Relaxed crystal structures

Ni5O6 (C2/m), relaxed in r2SCAN+U+rVV10:
{"group": "C2/m", "cell": {"a": 5.103, "b": 8.625, "c": 5.086, "beta": 110.93}, "sites": [["Ni", "2a", 0, 0, 0], ["Ni", "4g", 0, 0.3392, 0], ["Ni", "4h", 0, 0.169, 0.5], ["O", "4i", 0.2575, 0, 0.7771], ["O", "8j", 0.2226, 0.1842, 0.2338]]}

Ni3O(OH)4 (P-3m1), relaxed in r2SCAN+U+rVV10:
{"group": "P-3m1", "cell": {"a": 3.071, "c": 11.572}, "sites": [["Ni", "1a", 0, 0, 0], ["Ni", "2d", "1/3", "2/3", 0.3986], ["O", "1b", 0, 0, 0.5], ["O", "2d", "1/3", "2/3", 0.0892], ["O", "2d", "1/3", "2/3", 0.6896], ["H", "2d", "1/3", "2/3", 0.1723], ["H", "2d", "1/3", "2/3", 0.7729]]}

Na2Ni3O5 (C2/m), relaxed in r2SCAN+U+rVV10:
{"group": "C2/m", "cell": {"a": 5.223, "b": 2.885, "c": 12.94, "beta": 99.12}, "sites": [["Ni", "2a", 0, 0, 0], ["Ni", "4i", 0.8055, 0, 0.4033], ["Na", "4i", 0.392, 0, 0.2033], ["O", "4i", 0.6736, 0, 0.0797], ["O", "4i", 0.1105, 0, 0.3258], ["O", "2d", 0, 0.5, 0.5]]}
